Relaxed surfaces of ScPO4 (I41/amd)

Miller indices refer to the conventional cell with roughly a = 6.6 Å, c = 5.8 Å. A slab's termination, or an adsorbate's site, needn't be the most stable one. Unless it was free, the lattice is the bulk crystal's, which may come from another functional.

A (100) slab (32 O, 8 P and 8 Sc atoms), relaxed in r2SCAN:
48
Lattice="5.7928 0 0 0 6.5914 0 0 0 27.1623" pbc="T T F"
O 0.327 1.648 7.467
O 5.466 4.944 7.467
O 4.049 0.478 8.541
O 4.049 2.818 8.541
O 1.744 3.774 8.541
O 1.744 6.113 8.541
P 5.071 1.648 8.557
P 0.722 4.944 8.557
Sc 2.083 1.648 8.705
Sc 3.71 4.944 8.705
O 0.181 1.648 9.837
O 5.611 4.944 9.837
O 2.629 1.648 10.752
O 3.164 4.944 10.752
O 4.586 0.458 11.936
Sc 0.704 1.648 11.928
P 3.614 1.648 11.939
O 4.586 2.838 11.936
O 1.207 3.754 11.936
P 2.179 4.944 11.939
Sc 5.088 4.944 11.928
O 1.207 6.133 11.936
O 2.642 1.648 13.126
O 3.151 4.944 13.126
O 0.255 1.648 14.036
O 5.538 4.944 14.036
O 4.103 0.458 15.226
Sc 2.192 1.648 15.234
P 5.076 1.648 15.224
O 4.103 2.838 15.226
O 1.69 3.754 15.226
P 0.717 4.944 15.224
Sc 3.601 4.944 15.234
O 1.69 6.133 15.226
O 0.267 1.648 16.41
O 5.525 4.944 16.41
O 2.715 1.648 17.325
O 3.078 4.944 17.325
Sc 0.813 1.648 18.457
Sc 4.98 4.944 18.457
O 4.64 0.478 18.622
P 3.619 1.648 18.606
O 4.64 2.818 18.622
O 1.152 3.774 18.622
P 2.174 4.944 18.606
O 1.152 6.113 18.622
O 2.57 1.648 19.695
O 3.223 4.944 19.695

A (310) slab (40 O, 10 P and 10 Sc atoms), relaxed in r2SCAN:
60
Lattice="5.7928 0 0 -2.8964 10.4219 0 0 0 26.5331" pbc="T T F"
O 3.352 6.551 7.47
O 1.088 7.747 8.06
O 2.634 3.226 8.498
P 2.217 6.793 8.472
Sc -0.677 6.687 8.68
O 1.305 5.566 8.863
O -1.096 4.693 9.138
P 3.667 3.59 9.536
O 3.233 0.125 9.575
Sc 0.883 3.65 9.676
O 3.111 7.225 9.698
O 4.685 2.484 9.9
O 1.17 1.591 10.197
P 2.18 0.489 10.599
O -0.232 7.417 10.582
Sc 4.987 0.55 10.741
O 2.768 4.002 10.748
O -1.742 9.794 10.939
O 1.693 8.949 11.373
O 0.299 4.308 11.61
P 0.729 7.809 11.722
Sc 3.609 7.826 11.678
O 3.067 0.913 11.812
O 1.709 6.684 12.094
O 4.132 5.808 12.346
O -0.278 1.194 12.671
P -0.693 4.68 12.73
Sc 2.232 4.69 12.737
O -0.267 8.186 12.827
O 4.127 3.552 13.111
O 1.666 2.701 13.422
O 3.163 8.489 13.706
P 0.693 1.573 13.803
Sc 3.561 1.563 13.797
O 0.278 5.059 13.862
O 1.661 0.445 14.187
O 1.187 9.991 14.439
O 2.725 5.34 14.721
P 2.168 8.866 14.811
O -0.299 1.945 14.923
Sc -0.713 8.849 14.855
O 1.204 7.726 15.16
O -1.154 6.881 15.594
O 3.024 2.251 15.785
Sc 0.806 5.704 15.792
P 3.613 5.765 15.934
O 3.129 9.258 15.951
O -1.17 4.662 16.336
O 1.107 3.769 16.633
O -0.215 9.45 16.835
Sc 4.91 2.603 16.857
P 2.126 2.664 16.997
O 2.56 6.128 16.958
O 1.096 1.56 17.395
O 4.488 0.687 17.67
Sc -2.22 9.988 17.853
O 3.159 3.027 18.035
P 0.68 9.882 18.061
O 1.808 8.929 18.474
O -0.456 10.124 19.063
